Relaxed point defects in BRh3Sn (P4/mbm)

Each is one defect in a periodic cell, named by the atoms that it adds and removes. Nearby atoms may have rearranged, and its site needn't be the most stable one. Unless it was free, the lattice is the bulk crystal's, which may come from another functional.

One interstitial H atom (B4HRh12Sn4), relaxed in r2SCAN with the lattice free:
21
Lattice="5.7356 0.013 4.2821 0.013 5.7356 4.2821 -5.7356 -0.013 4.2821" pbc="T T T"
Sn -2.747 0.113 2.19
Sn -0.001 2.859 2.155
Rh -3.973 1.075 4.281
Rh 1.762 1.084 4.281
Rh -1.096 1.765 4.281
B -2.879 2.84 4.281
B 2.87 2.874 4.281
Rh 1.093 3.953 4.281
B 0.014 5.73 4.281
Sn -2.747 0.113 6.372
Rh -2.864 2.874 6.423
Sn -0.001 2.859 6.407
Rh 2.872 2.887 6.421
Rh 0.027 5.732 6.421
Rh -1.09 1.77 8.563
Rh 1.05 3.91 8.563
Rh -1.772 4.622 8.563
Rh 3.96 4.635 8.563
H 2.297 5.157 8.563
B -0.007 5.717 8.563
Rh 0.027 5.732 10.706
